Relaxed structures from a DFT study of Mo(CH2CHCH2)Cp(CO)2 adsorbed on Mo(110) precovered with 1.7 (Cp) per nm²

They can include metastable forms and reference structures, such as a clean host or a free molecule. Learned potentials proposed many of the starting structures, and made any amorphous part.

A slab (C25H25Mo101O2), relaxed in rev-vdW-DF2 with the first 50 atoms held:
153
Lattice="13.6343 0 0 -4.5448 12.8545 0 0 0 25" pbc="T T F"
Mo 0 0 6
Mo 2.727 0 6
Mo 5.454 0 6
Mo 8.181 0 6
Mo 10.907 0 6
Mo -0.909 2.571 6
Mo 1.818 2.571 6
Mo 4.545 2.571 6
Mo 7.272 2.571 6
Mo 9.998 2.571 6
Mo -1.818 5.142 6
Mo 0.909 5.142 6
Mo 3.636 5.142 6
Mo 6.363 5.142 6
Mo 9.089 5.142 6
Mo -2.727 7.713 6
Mo 0 7.713 6
Mo 2.727 7.713 6
Mo 5.454 7.713 6
Mo 8.181 7.713 6
Mo -3.636 10.284 6
Mo -0.909 10.284 6
Mo 1.818 10.284 6
Mo 4.545 10.284 6
Mo 7.272 10.284 6
Mo 0.909 1.286 8.226
Mo 3.636 1.286 8.226
Mo 6.363 1.286 8.226
Mo 9.089 1.286 8.226
Mo 11.816 1.286 8.226
Mo 0 3.856 8.226
Mo 2.727 3.856 8.226
Mo 5.454 3.856 8.226
Mo 8.181 3.856 8.226
Mo 10.907 3.856 8.226
Mo -0.909 6.427 8.226
Mo 1.818 6.427 8.226
Mo 4.545 6.427 8.226
Mo 7.272 6.427 8.226
Mo 9.999 6.427 8.226
Mo -1.818 8.998 8.226
Mo 0.909 8.998 8.226
Mo 3.636 8.998 8.226
Mo 6.363 8.998 8.226
Mo 9.089 8.998 8.226
Mo -2.727 11.569 8.226
Mo 0 11.569 8.226
Mo 2.727 11.569 8.226
Mo 5.454 11.569 8.226
Mo 8.181 11.569 8.226
Mo 10.928 0.006 10.434
Mo 7.25 2.574 10.441
Mo 9.964 2.57 10.435
Mo 3.626 5.15 10.435
Mo -0.01 7.718 10.408
Mo 2.691 7.724 10.447
Mo 10.891 7.719 10.384
Mo -3.628 10.291 10.423
Mo 4.546 10.262 10.448
Mo 0.932 12.847 10.411
Mo 2.722 0.004 10.486
Mo 1.789 2.586 10.451
Mo 4.52 2.566 10.461
Mo 12.723 2.564 10.49
Mo -1.81 5.131 10.461
Mo 0.908 5.141 10.486
Mo 6.36 5.12 10.456
Mo 9.072 5.131 10.473
Mo 5.449 7.691 10.456
Mo 8.167 7.716 10.486
Mo -0.906 10.293 10.452
Mo 1.806 10.288 10.48
Mo 7.289 10.293 10.474
Mo -4.516 12.844 10.473
Mo 3.646 12.84 10.466
Mo 9.152 1.288 12.53
Mo 1.82 6.487 12.548
Mo -1.846 9.004 12.518
Mo 3.697 1.3 12.559
Mo 6.391 1.302 12.573
Mo 11.822 1.317 12.577
Mo 10.844 3.792 12.615
Mo 5.398 3.963 12.613
Mo -0.932 6.411 12.599
Mo 4.541 6.45 12.555
Mo 10.056 6.442 12.576
Mo 3.657 9.043 12.635
Mo 0.02 11.61 12.617
Mo 8.254 11.579 12.55
Mo 0.913 1.329 12.727
Mo 2.728 3.874 12.718
Mo 7.293 6.466 12.699
Mo 0.845 8.948 12.717
Mo 6.269 9.012 12.706
Mo 9.061 8.991 12.684
Mo -2.684 11.535 12.718
Mo 2.763 11.525 12.688
Mo 5.501 11.628 12.691
Mo 8.07 3.833 12.815
Mo 0.013 3.888 12.842
C 11.274 5.234 14.079
C 8.657 7.242 14.176
C 7.898 2.037 14.305
O -1.045 5.335 14.432
H 6.943 1.435 14.563
C 4.836 9.303 14.641
C -1.95 10.042 14.603
H 8.755 1.471 14.749
C 2.753 2.058 14.657
C 6.478 4.008 14.659
O 8.737 8.484 14.673
C -0.95 8.938 14.678
C 3.594 10.163 14.659
C 5.99 10.241 14.732
C -1.173 11.312 14.684
C 0.513 2.683 14.847
H 5.636 3.271 14.786
C 0.244 10.956 14.835
C 4.06 11.566 14.752
C 1.4 1.511 14.86
H 3.655 1.462 14.903
C 7.786 3.392 14.945
C 2.752 3.501 14.888
C 1.354 3.9 14.857
Mo 9.408 5.427 14.938
C 0.368 9.505 14.879
C 5.494 11.585 14.93
H -1.204 7.966 15.102
H -2.893 9.925 15.147
H 6.965 9.934 15.125
H 6.282 4.949 15.188
H -1.565 12.172 15.233
H 3.434 12.347 15.19
H -0.463 2.665 15.338
H 1.011 4.833 15.303
H 4.835 8.401 15.261
H 2.783 9.851 15.318
H 3.52 4.041 15.442
H 0.943 11.617 15.351
H 6.055 12.389 15.404
H 1.199 0.645 15.494
H 1.125 8.978 15.467
H 8.199 3.421 15.952
H 10.671 7.778 16.355
C 10.214 6.837 16.645
H -1.706 5.399 16.659
C 10.868 5.584 16.803
C 8.825 6.646 16.916
H 8.063 7.417 16.864
C 9.89 4.616 17.154
C 8.627 5.285 17.239
H 10.079 3.562 17.342
H 7.67 4.832 17.487

A slab (C25H25Mo101O2), relaxed in rev-vdW-DF2 with the first 50 atoms held:
153
Lattice="13.6343 0 0 -4.5448 12.8545 0 0 0 25" pbc="T T F"
Mo 0 0 6
Mo 2.727 0 6
Mo 5.454 0 6
Mo 8.181 0 6
Mo 10.907 0 6
Mo -0.909 2.571 6
Mo 1.818 2.571 6
Mo 4.545 2.571 6
Mo 7.272 2.571 6
Mo 9.998 2.571 6
Mo -1.818 5.142 6
Mo 0.909 5.142 6
Mo 3.636 5.142 6
Mo 6.363 5.142 6
Mo 9.089 5.142 6
Mo -2.727 7.713 6
Mo 0 7.713 6
Mo 2.727 7.713 6
Mo 5.454 7.713 6
Mo 8.181 7.713 6
Mo -3.636 10.284 6
Mo -0.909 10.284 6
Mo 1.818 10.284 6
Mo 4.545 10.284 6
Mo 7.272 10.284 6
Mo 0.909 1.286 8.226
Mo 3.636 1.286 8.226
Mo 6.363 1.286 8.226
Mo 9.089 1.286 8.226
Mo 11.816 1.286 8.226
Mo 0 3.856 8.226
Mo 2.727 3.856 8.226
Mo 5.454 3.856 8.226
Mo 8.181 3.856 8.226
Mo 10.907 3.856 8.226
Mo -0.909 6.427 8.226
Mo 1.818 6.427 8.226
Mo 4.545 6.427 8.226
Mo 7.272 6.427 8.226
Mo 9.999 6.427 8.226
Mo -1.818 8.998 8.226
Mo 0.909 8.998 8.226
Mo 3.636 8.998 8.226
Mo 6.363 8.998 8.226
Mo 9.089 8.998 8.226
Mo -2.727 11.569 8.226
Mo 0 11.569 8.226
Mo 2.727 11.569 8.226
Mo 5.454 11.569 8.226
Mo 8.181 11.569 8.226
Mo 10.93 0.005 10.436
Mo 1.789 2.597 10.446
Mo 7.247 2.556 10.444
Mo 6.362 5.101 10.45
Mo 3.633 5.153 10.438
Mo -2.722 7.721 10.369
Mo 0.005 7.724 10.407
Mo -3.627 10.295 10.406
Mo -0.908 10.289 10.439
Mo 4.58 10.268 10.446
Mo 0.898 12.84 10.404
Mo 0.018 0.001 10.471
Mo 2.721 0.009 10.491
Mo 4.516 2.57 10.465
Mo 9.957 2.564 10.455
Mo 12.714 2.571 10.498
Mo -1.812 5.141 10.462
Mo 0.907 5.149 10.477
Mo 9.08 5.127 10.464
Mo 2.716 7.728 10.469
Mo 5.449 7.708 10.488
Mo 8.175 7.72 10.459
Mo 1.825 10.282 10.487
Mo 7.283 10.285 10.472
Mo 3.649 12.839 10.456
Mo -1.814 9.013 12.525
Mo 9.135 1.23 12.557
Mo 3.649 1.274 12.564
Mo 6.352 1.256 12.559
Mo 11.799 1.307 12.584
Mo 10.806 3.812 12.64
Mo 5.38 3.912 12.622
Mo -0.918 6.433 12.603
Mo 4.562 6.432 12.569
Mo 7.278 6.353 12.611
Mo 1.816 6.485 12.554
Mo 10.067 6.513 12.572
Mo 9.094 8.996 12.597
Mo 2.72 11.548 12.55
Mo 8.23 11.598 12.552
Mo 0.914 1.354 12.748
Mo 2.712 3.894 12.689
Mo 0.858 8.965 12.677
Mo -2.743 11.52 12.679
Mo 0.005 11.586 12.696
Mo 5.497 11.566 12.679
Mo -0.005 3.909 12.826
Mo 3.688 9.027 12.752
Mo 6.408 9.024 12.824
Mo 8.063 3.76 12.914
C 11.27 5.302 14.066
C 8.53 7.264 14.062
C 7.765 1.808 14.341
O -1.046 5.369 14.427
O 8.163 8.524 14.44
H 6.803 1.157 14.499
C -0.82 9.139 14.611
C -2.039 10.022 14.604
C 2.584 1.92 14.671
H 5.511 3.141 14.658
C 6.413 3.827 14.7
C 3.624 10.75 14.685
H 8.603 1.211 14.774
C 2.724 3.376 14.834
C 1.362 3.903 14.819
C 5.173 9.026 14.846
C 0.342 10.035 14.763
C 5.92 10.306 14.798
C -1.55 11.408 14.757
C 4.942 11.397 14.816
H 3.426 1.256 14.939
C 1.197 1.52 14.914
C 0.424 2.759 14.855
Mo 9.393 5.577 14.879
C 3.746 9.316 14.929
C -0.119 11.39 14.947
C 7.623 3.1 15.011
H 2.711 11.299 14.968
H -2.937 9.703 15.141
H -0.851 8.19 15.156
H 1.278 9.695 15.211
H -2.163 12.19 15.208
H -0.561 2.836 15.318
H 6.226 4.742 15.272
H 1.107 4.86 15.278
H 5.595 8.129 15.304
H 6.898 10.405 15.274
H 3.514 3.826 15.438
H 0.448 12.175 15.447
H 5.093 12.278 15.443
H 0.884 0.661 15.509
H 3.051 8.71 15.511
H 8.182 3.253 15.926
H 10.55 7.859 16.473
H -1.837 5.479 16.739
C 10.072 6.906 16.689
C 10.728 5.652 16.827
C 8.671 6.689 16.848
H 7.904 7.457 16.786
C 9.736 4.661 17.079
C 8.465 5.308 17.105
H 9.93 3.602 17.235
H 7.503 4.835 17.284

A slab (C25H25Mo101O2), relaxed in rev-vdW-DF2 with the first 50 atoms held:
153
Lattice="13.6343 0 0 -4.5448 12.8545 0 0 0 25" pbc="T T F"
Mo 0 0 6
Mo 2.727 0 6
Mo 5.454 0 6
Mo 8.181 0 6
Mo 10.907 0 6
Mo -0.909 2.571 6
Mo 1.818 2.571 6
Mo 4.545 2.571 6
Mo 7.272 2.571 6
Mo 9.998 2.571 6
Mo -1.818 5.142 6
Mo 0.909 5.142 6
Mo 3.636 5.142 6
Mo 6.363 5.142 6
Mo 9.089 5.142 6
Mo -2.727 7.713 6
Mo 0 7.713 6
Mo 2.727 7.713 6
Mo 5.454 7.713 6
Mo 8.181 7.713 6
Mo -3.636 10.284 6
Mo -0.909 10.284 6
Mo 1.818 10.284 6
Mo 4.545 10.284 6
Mo 7.272 10.284 6
Mo 0.909 1.286 8.226
Mo 3.636 1.286 8.226
Mo 6.363 1.286 8.226
Mo 9.089 1.286 8.226
Mo 11.816 1.286 8.226
Mo 0 3.856 8.226
Mo 2.727 3.856 8.226
Mo 5.454 3.856 8.226
Mo 8.181 3.856 8.226
Mo 10.907 3.856 8.226
Mo -0.909 6.427 8.226
Mo 1.818 6.427 8.226
Mo 4.545 6.427 8.226
Mo 7.272 6.427 8.226
Mo 9.999 6.427 8.226
Mo -1.818 8.998 8.226
Mo 0.909 8.998 8.226
Mo 3.636 8.998 8.226
Mo 6.363 8.998 8.226
Mo 9.089 8.998 8.226
Mo -2.727 11.569 8.226
Mo 0 11.569 8.226
Mo 2.727 11.569 8.226
Mo 5.454 11.569 8.226
Mo 8.181 11.569 8.226
Mo 0 0.033 10.439
Mo 4.544 2.548 10.432
Mo 6.355 5.11 10.45
Mo -2.699 7.743 10.42
Mo 0.032 7.713 10.442
Mo 2.744 7.729 10.443
Mo 4.568 10.262 10.393
Mo 9.98 10.301 10.407
Mo -1.827 12.84 10.443
Mo 0.877 12.844 10.427
Mo 3.635 12.845 10.449
Mo 10.929 0.021 10.455
Mo -0.908 2.589 10.47
Mo 1.831 2.575 10.475
Mo 7.271 2.555 10.465
Mo 9.966 2.575 10.509
Mo 3.62 5.145 10.457
Mo 9.077 5.127 10.464
Mo 0.882 5.15 10.454
Mo 11.797 5.15 10.465
Mo 5.476 7.706 10.476
Mo 8.185 7.71 10.451
Mo -0.897 10.27 10.456
Mo 1.821 10.301 10.458
Mo 7.283 10.272 10.491
Mo 6.401 1.252 12.549
Mo -1.802 8.985 12.514
Mo 5.396 11.493 12.545
Mo 2.699 11.556 12.539
Mo 0.023 3.806 12.581
Mo 2.727 3.868 12.551
Mo 5.364 3.898 12.577
Mo 7.259 6.362 12.61
Mo 10.025 6.519 12.585
Mo 3.632 8.971 12.594
Mo 9.129 9.01 12.627
Mo -2.724 11.589 12.585
Mo 9.156 1.248 12.685
Mo 0.966 1.292 12.668
Mo 3.666 1.288 12.704
Mo 11.778 1.254 12.666
Mo 10.871 3.891 12.702
Mo -0.939 6.409 12.667
Mo 1.806 6.406 12.67
Mo 4.551 6.503 12.695
Mo 0.959 8.998 12.69
Mo 6.415 9.046 12.706
Mo -0.03 11.554 12.688
Mo 8.214 11.633 12.691
Mo 8.104 3.766 12.972
C 8.467 7.295 14.058
C 11.245 5.454 14.173
C 7.618 1.846 14.446
O 8.104 8.562 14.417
H 6.619 1.252 14.518
H 5.385 3.384 14.573
C 6.363 3.974 14.648
O -1.186 5.815 14.635
C 3.77 7.846 14.644
C 2.535 8.717 14.631
C -1.592 11.76 14.636
C 12.107 0.114 14.685
C 10.669 0.548 14.655
C 2.198 1.167 14.746
C 3.284 6.45 14.747
C 1.375 7.794 14.731
C 6.238 11.008 14.725
C 5.321 12.142 14.711
C -2.819 12.62 14.654
C 7.615 11.506 14.811
C -0.438 12.679 14.751
C 3.631 1.179 14.938
Mo 9.323 5.607 14.891
C 1.851 6.443 14.912
H 8.332 1.234 15.016
C 7.483 3.169 15.054
H 0.403 8.092 15.136
H 12.831 0.73 15.223
H 1.581 1.974 15.157
H 6.221 4.912 15.195
H 3.897 5.64 15.156
H 2.544 9.626 15.242
H 5.958 10.058 15.193
H -1.601 10.826 15.207
H 4.37 12.094 15.25
H 0.525 12.363 15.164
H 10.412 1.376 15.328
H 4.615 8.159 15.267
H -3.653 12.298 15.279
H 1.265 5.643 15.359
H 8.37 10.978 15.4
H 4.176 1.957 15.47
H 8.001 3.338 15.99
H 10.589 7.828 16.463
C 10.041 6.92 16.705
H 7.911 7.615 16.715
H 11.66 5.387 16.847
C 8.623 6.801 16.821
C 10.603 5.629 16.898
C 9.54 4.713 17.132
C 8.315 5.442 17.096
H 9.66 3.649 17.323
H 7.317 5.038 17.251

A slab (C25H25Mo101O2), relaxed in rev-vdW-DF2 with the first 50 atoms held:
153
Lattice="13.6343 0 0 -4.5448 12.8545 0 0 0 25" pbc="T T F"
Mo 0 0 6
Mo 2.727 0 6
Mo 5.454 0 6
Mo 8.181 0 6
Mo 10.907 0 6
Mo -0.909 2.571 6
Mo 1.818 2.571 6
Mo 4.545 2.571 6
Mo 7.272 2.571 6
Mo 9.998 2.571 6
Mo -1.818 5.142 6
Mo 0.909 5.142 6
Mo 3.636 5.142 6
Mo 6.363 5.142 6
Mo 9.089 5.142 6
Mo -2.727 7.713 6
Mo 0 7.713 6
Mo 2.727 7.713 6
Mo 5.454 7.713 6
Mo 8.181 7.713 6
Mo -3.636 10.284 6
Mo -0.909 10.284 6
Mo 1.818 10.284 6
Mo 4.545 10.284 6
Mo 7.272 10.284 6
Mo 0.909 1.286 8.226
Mo 3.636 1.286 8.226
Mo 6.363 1.286 8.226
Mo 9.089 1.286 8.226
Mo 11.816 1.286 8.226
Mo 0 3.856 8.226
Mo 2.727 3.856 8.226
Mo 5.454 3.856 8.226
Mo 8.181 3.856 8.226
Mo 10.907 3.856 8.226
Mo -0.909 6.427 8.226
Mo 1.818 6.427 8.226
Mo 4.545 6.427 8.226
Mo 7.272 6.427 8.226
Mo 9.999 6.427 8.226
Mo -1.818 8.998 8.226
Mo 0.909 8.998 8.226
Mo 3.636 8.998 8.226
Mo 6.363 8.998 8.226
Mo 9.089 8.998 8.226
Mo -2.727 11.569 8.226
Mo 0 11.569 8.226
Mo 2.727 11.569 8.226
Mo 5.454 11.569 8.226
Mo 8.181 11.569 8.226
Mo 10.927 0.006 10.434
Mo 7.25 2.574 10.442
Mo 9.964 2.57 10.435
Mo 3.626 5.15 10.434
Mo -0.009 7.718 10.407
Mo 2.691 7.724 10.447
Mo 10.891 7.719 10.384
Mo -3.629 10.291 10.423
Mo 4.546 10.263 10.448
Mo 0.932 12.847 10.412
Mo 2.723 0.004 10.486
Mo 1.79 2.586 10.45
Mo 4.52 2.567 10.461
Mo 12.723 2.563 10.49
Mo -1.811 5.131 10.461
Mo 0.907 5.141 10.486
Mo 6.36 5.12 10.457
Mo 9.072 5.131 10.473
Mo 5.449 7.691 10.456
Mo 8.167 7.716 10.486
Mo -0.906 10.293 10.452
Mo 1.806 10.288 10.48
Mo 7.288 10.293 10.473
Mo -4.516 12.844 10.474
Mo 3.646 12.84 10.466
Mo 9.151 1.29 12.531
Mo 1.819 6.487 12.547
Mo -1.845 9.004 12.518
Mo 3.696 1.297 12.558
Mo 6.391 1.302 12.572
Mo 11.821 1.317 12.576
Mo 10.844 3.792 12.616
Mo 5.394 3.962 12.612
Mo -0.932 6.412 12.599
Mo 10.055 6.443 12.576
Mo 4.54 6.45 12.555
Mo 3.657 9.043 12.635
Mo 0.019 11.61 12.62
Mo 8.254 11.579 12.551
Mo 0.915 1.329 12.73
Mo 2.726 3.876 12.715
Mo 7.293 6.465 12.7
Mo 0.845 8.947 12.715
Mo 6.269 9.012 12.706
Mo 9.06 8.991 12.684
Mo -2.685 11.534 12.718
Mo 2.763 11.526 12.688
Mo 5.502 11.629 12.69
Mo 8.069 3.834 12.815
Mo 0.012 3.89 12.842
C 11.274 5.234 14.079
C 8.659 7.243 14.176
C 7.895 2.037 14.307
O -1.046 5.339 14.433
H 6.94 1.434 14.563
C 4.837 9.305 14.641
C -1.953 10.036 14.603
C 2.733 2.04 14.654
C 6.475 4.01 14.655
O 8.742 8.485 14.673
C -0.943 8.94 14.674
C 3.595 10.165 14.659
C 5.991 10.242 14.732
C -1.185 11.311 14.688
H 8.751 1.472 14.753
H 5.63 3.273 14.776
C 0.234 10.968 14.841
C 4.062 11.567 14.751
H 3.629 1.435 14.9
C 1.376 1.508 14.867
C 0.501 2.688 14.851
C 7.779 3.393 14.946
C 2.748 3.485 14.882
C 1.354 3.897 14.856
Mo 9.408 5.428 14.938
C 0.369 9.517 14.876
C 5.495 11.586 14.929
H -1.19 7.965 15.098
H -2.894 9.91 15.147
H 6.966 9.934 15.124
H 6.277 4.95 15.185
H -1.586 12.169 15.233
H 3.436 12.349 15.19
H -0.476 2.68 15.337
H 1.02 4.833 15.304
H 4.835 8.402 15.261
H 2.784 9.854 15.318
H 3.519 4.012 15.443
H 0.928 11.633 15.358
H 6.057 12.389 15.404
H 1.166 0.641 15.497
H 1.132 8.993 15.458
H 8.188 3.424 15.955
H 10.728 7.746 16.36
C 10.243 6.818 16.647
H -1.715 5.334 16.673
C 10.863 5.547 16.811
C 8.85 6.664 16.91
H 8.109 7.456 16.853
C 9.857 4.608 17.159
C 8.611 5.309 17.233
H 10.018 3.549 17.349
H 7.641 4.881 17.474
